Relaxed structures: Fd-3m HfMo2(100) on Cmc21 Bi2SiO5(100)

1 cell of HfMo2(100) on 1 of Bi2SiO5(100), with [01-1] along [001]; the film is strained by +2.6% and −0.3% in the plane and −1.2% along its normal. The learned potential PET-MAD placed the film on the substrate, for up to three pairs of terminations. DFT then relaxed up to 6 Å on each side of the interface, with the rest of the substrate held and the rest of the film rigid, and the same atoms of each slab alone.

The interface (12 Bi, 7 Hf, 14 Mo, 30 O and 6 Si atoms), relaxed in r2SCAN+rVV10:
69
Lattice="5.3101 0 0 0 5.467 0 0 0 50.4" pbc="T T F"
O 4.332 0.545 7.505
O 1.677 4.925 7.505
Bi 2.576 0.997 8.494
Bi 5.229 4.471 8.492
O 0.497 0.622 9.93
O 3.154 4.851 9.932
O 4.14 2.574 10.836
O 1.484 2.9 10.836
Si 0.269 1.761 11.048
Si 2.924 3.71 11.048
O 0.339 1.185 12.554
O 2.995 4.289 12.551
Bi 2.676 1.211 13.566
Bi 0.021 4.256 13.566
O 4.106 0.052 14.849
O 1.451 5.415 14.849
O 1.451 2.681 14.861
O 4.106 2.786 14.861
Bi 0.021 1.523 16.144
Bi 2.676 3.944 16.144
O 3.047 1.783 17.25
O 0.392 3.684 17.25
O 1.522 0.13 18.639
Si 2.939 0.979 18.639
Si 0.284 4.488 18.639
O 4.177 5.337 18.639
O 3.047 1.783 20.028
O 0.392 3.684 20.028
Bi 0.021 1.523 21.134
Bi 2.676 3.944 21.134
O 4.106 0.052 22.428
O 1.451 2.681 22.416
O 4.106 2.786 22.416
O 1.451 5.415 22.428
Bi 2.676 1.211 23.711
Bi 0.021 4.256 23.711
O 2.996 4.471 24.735
O 0.452 0.954 24.888
Si 0.285 1.811 26.238
O 4.171 2.635 26.151
Si 2.933 3.727 26.162
O 1.477 2.966 26.285
O 3.158 4.68 27.452
O 0.312 1.047 27.65
Bi 5.112 4.617 28.389
Bi 2.545 2.79 29.888
O 4.443 0.111 30.144
O 1.749 0.644 31.247
Hf 5.254 1.622 31.224
Mo 3.893 4.374 31.815
Mo 1.272 4.268 32.048
Hf 2.493 1.617 32.978
Mo 5.068 0.251 33.887
Mo 5.142 2.98 33.852
Hf 2.45 4.351 34.751
Mo 1.127 1.606 35.718
Mo 3.779 1.639 35.722
Hf 5.104 4.346 36.641
Mo 2.448 0.246 37.568
Mo 2.449 2.979 37.569
Hf 5.105 1.615 38.493
Mo 1.128 4.348 39.439
Mo 3.777 4.348 39.436
Hf 2.455 1.615 40.314
Mo 5.111 0.238 41.284
Mo 5.106 2.988 41.285
Hf 2.455 4.355 42.145
Mo 1.303 1.62 42.952
Mo 3.629 1.623 42.976

The slab of Cmc21 Bi2SiO5(100) alone (12 Bi, 30 O and 6 Si atoms), relaxed in r2SCAN+rVV10:
48
Lattice="5.3101 0 0 0 5.467 0 0 0 35.84" pbc="T T F"
O 4.332 0.545 6.747
O 1.677 4.925 6.747
Bi 2.576 0.997 7.735
Bi 5.229 4.471 7.734
O 0.497 0.622 9.171
O 3.154 4.851 9.174
O 4.14 2.574 10.077
O 1.484 2.9 10.078
Si 0.269 1.761 10.289
Si 2.924 3.71 10.29
O 0.339 1.185 11.795
O 2.995 4.289 11.793
Bi 2.676 1.211 12.808
Bi 0.021 4.256 12.808
O 4.106 0.052 14.091
O 1.451 2.681 14.103
O 4.106 2.786 14.103
O 1.451 5.415 14.091
Bi 0.021 1.523 15.386
Bi 2.676 3.944 15.386
O 3.047 1.783 16.491
O 0.392 3.684 16.491
O 1.522 0.13 17.881
Si 2.939 0.979 17.881
Si 0.284 4.488 17.881
O 4.177 5.337 17.881
O 3.047 1.783 19.27
O 0.392 3.684 19.27
Bi 0.021 1.523 20.375
Bi 2.676 3.944 20.375
O 4.106 0.052 21.67
O 1.451 2.681 21.658
O 4.106 2.786 21.658
O 1.451 5.415 21.67
Bi 2.676 1.211 22.953
Bi 0.021 4.256 22.953
O 0.34 1.038 24.001
O 2.996 4.432 24.002
Si 0.268 1.78 25.424
Si 2.923 3.69 25.426
O 4.194 2.653 25.541
O 1.539 2.817 25.54
O 0.33 0.764 26.682
O 2.984 4.706 26.683
Bi 0.534 1.205 28.671
Bi 3.189 4.278 28.674
O 3.86 0.729 29.103
O 1.206 4.757 29.108

The strained slab of Fd-3m HfMo2(100) alone (7 Hf and 14 Mo atoms), relaxed in r2SCAN+rVV10:
21
Lattice="5.3101 0 0 0 5.467 0 0 0 25.6" pbc="T T F"
Hf 5.236 1.663 6.981
Mo 1.331 4.393 7.725
Mo 3.83 4.392 7.724
Hf 2.58 1.659 8.652
Mo 5.234 0.291 9.48
Mo 5.234 3.029 9.481
Hf 2.579 4.392 10.438
Mo 1.24 1.658 11.361
Mo 3.917 1.658 11.361
Hf 5.235 4.392 12.281
Mo 2.579 0.291 13.208
Mo 2.579 3.024 13.209
Hf 5.236 1.66 14.133
Mo 1.259 4.393 15.079
Mo 3.908 4.393 15.076
Hf 2.585 1.66 15.954
Mo 5.242 0.284 16.924
Mo 5.236 3.033 16.925
Hf 2.586 4.4 17.784
Mo 1.434 1.665 18.592
Mo 3.76 1.668 18.616

The interface (12 Bi, 7 Hf, 14 Mo, 30 O and 6 Si atoms), relaxed in r2SCAN+rVV10:
69
Lattice="5.3101 0 0 0 5.467 0 0 0 50.4" pbc="T T F"
O 4.332 0.545 7.355
O 1.677 4.925 7.355
Bi 2.576 0.997 8.344
Bi 5.229 4.471 8.342
O 0.497 0.622 9.779
O 3.154 4.851 9.782
O 4.14 2.574 10.685
O 1.484 2.9 10.686
Si 0.269 1.761 10.898
Si 2.924 3.71 10.898
O 0.339 1.185 12.404
O 2.995 4.289 12.401
Bi 2.676 1.211 13.416
Bi 0.021 4.256 13.416
O 4.106 0.052 14.699
O 1.451 2.681 14.711
O 4.106 2.786 14.711
O 1.451 5.415 14.699
Bi 0.021 1.523 15.994
Bi 2.676 3.944 15.994
O 3.047 1.783 17.099
O 0.392 3.684 17.099
O 1.522 0.13 18.489
Si 2.939 0.979 18.489
Si 0.284 4.488 18.489
O 4.177 5.337 18.489
O 3.047 1.783 19.878
O 0.392 3.684 19.878
Bi 0.021 1.523 20.984
Bi 2.676 3.944 20.984
O 4.106 0.052 22.278
O 1.451 2.681 22.266
O 4.106 2.786 22.266
O 1.451 5.415 22.278
Bi 2.676 1.211 23.561
Bi 0.021 4.256 23.561
O 0.315 1.029 24.547
O 3.114 4.492 24.766
Si 0.274 1.707 26.011
O 1.501 2.82 26.027
Si 2.936 3.623 26.106
O 4.115 2.45 26.176
O 0.538 0.697 27.236
O 2.973 4.381 27.528
Bi 2.49 0.828 28.176
O 4.456 1.416 29.797
O 1.917 0.259 30.25
Bi 4.595 4.133 30.487
Mo 0.584 1.601 31.26
Mo 3.18 1.638 31.314
Hf 1.921 4.353 32.049
Mo 4.561 0.272 33.127
Mo 4.567 2.982 33.197
Hf 1.903 1.617 34.03
Mo 0.593 4.35 34.968
Mo 3.225 4.351 34.969
Hf 4.563 1.615 35.918
Mo 1.91 0.244 36.834
Mo 1.91 2.979 36.833
Hf 4.565 4.346 37.763
Mo 0.589 1.613 38.69
Mo 3.238 1.612 38.688
Hf 1.913 4.348 39.617
Mo 4.57 0.252 40.521
Mo 4.572 2.977 40.514
Hf 1.917 1.62 41.424
Mo 3.186 4.346 42.323
Mo 0.65 4.355 42.323
Hf 4.567 1.64 43.06

The strained slab of Fd-3m HfMo2(100) alone (7 Hf and 14 Mo atoms), relaxed in r2SCAN+rVV10:
21
Lattice="5.3101 0 0 0 5.467 0 0 0 25.6" pbc="T T F"
Mo 0.829 1.575 7.011
Mo 3.068 1.573 6.956
Hf 1.948 4.307 7.8
Mo 4.594 0.181 8.667
Mo 4.594 2.963 8.666
Hf 1.945 1.572 9.667
Mo 0.623 4.306 10.546
Mo 3.266 4.305 10.546
Hf 4.601 1.572 11.498
Mo 1.946 0.206 12.413
Mo 1.946 2.94 12.412
Hf 4.601 4.307 13.341
Mo 0.624 1.574 14.268
Mo 3.273 1.573 14.266
Hf 1.949 4.31 15.196
Mo 4.606 0.214 16.099
Mo 4.607 2.938 16.093
Hf 1.952 1.581 17.003
Mo 0.686 4.316 17.901
Mo 3.221 4.307 17.902
Hf 4.603 1.601 18.638

The interface (12 Bi, 7 Hf, 14 Mo, 30 O and 6 Si atoms), relaxed in r2SCAN+rVV10:
69
Lattice="5.3101 0 0 0 5.467 0 0 0 50.4" pbc="T T F"
O 4.332 0.545 7.141
O 1.677 4.925 7.141
Bi 2.576 0.997 8.129
Bi 5.229 4.471 8.128
O 0.497 0.622 9.565
O 3.154 4.851 9.567
O 4.14 2.574 10.471
O 1.484 2.9 10.471
Si 0.269 1.761 10.683
Si 2.924 3.71 10.683
O 0.339 1.185 12.189
O 2.995 4.289 12.187
Bi 2.676 1.211 13.202
Bi 0.021 4.256 13.202
O 4.106 0.052 14.485
O 1.451 2.681 14.497
O 4.106 2.786 14.497
O 1.451 5.415 14.485
Bi 0.021 1.523 15.779
Bi 2.676 3.944 15.779
O 3.047 1.783 16.885
O 0.392 3.684 16.885
O 1.522 0.13 18.274
Si 2.939 0.979 18.274
Si 0.284 4.488 18.274
O 4.177 5.337 18.274
O 3.047 1.783 19.663
O 0.392 3.684 19.663
Bi 0.021 1.523 20.769
Bi 2.676 3.944 20.769
O 4.106 0.052 22.064
O 1.451 2.681 22.052
O 4.106 2.786 22.052
O 1.451 5.415 22.064
Bi 2.676 1.211 23.347
Bi 0.021 4.256 23.347
O 0.355 0.973 24.433
O 3.12 4.502 24.479
Si 0.291 1.763 25.837
O 1.514 2.87 25.765
Si 2.942 3.672 25.842
O 4.136 2.523 25.935
O 0.533 0.898 27.18
O 2.963 4.48 27.228
Bi 2.513 0.832 28.079
O 1.437 5.417 29.708
O 3.785 5.209 29.824
Bi 0.052 3.048 30.138
Mo 5.21 0.476 30.827
Hf 2.546 4.774 31.397
Mo 1.278 1.974 32.529
Mo 3.896 1.98 32.479
Hf 5.23 4.709 33.373
Mo 2.582 0.587 34.35
Mo 2.584 3.349 34.269
Hf 5.238 1.988 35.254
Mo 1.258 4.714 36.154
Mo 3.917 4.716 36.166
Hf 2.594 1.987 37.106
Mo 5.249 0.619 38.034
Mo 5.249 3.353 38.034
Hf 2.596 4.722 38.948
Mo 1.265 1.989 39.849
Mo 3.916 1.986 39.921
Hf 5.236 4.723 40.803
Mo 2.57 3.371 41.748
Mo 2.563 0.605 41.751
Hf 0.003 1.992 42.489
Mo 1.314 4.724 43.243

The strained slab of Fd-3m HfMo2(100) alone (7 Hf and 14 Mo atoms), relaxed in r2SCAN+rVV10:
21
Lattice="5.3101 0 0 0 5.467 0 0 0 25.6" pbc="T T F"
Mo 0.006 0.687 6.601
Hf 2.65 4.839 7.418
Mo 1.305 1.96 8.149
Mo 3.993 1.952 8.164
Hf 5.303 4.759 9.118
Mo 2.651 3.381 9.959
Mo 2.654 0.663 10.079
Hf 5.308 2.021 10.943
Mo 1.329 4.739 11.865
Mo 3.982 4.737 11.883
Hf 2.659 2.007 12.81
Mo 0.004 0.64 13.738
Mo 0.003 3.374 13.737
Hf 2.66 4.743 14.652
Mo 1.329 2.01 15.553
Mo 3.98 2.007 15.625
Hf 5.3 4.744 16.506
Mo 2.628 0.626 17.454
Mo 2.634 3.392 17.452
Hf 0.067 2.013 18.192
Mo 1.378 4.745 18.946
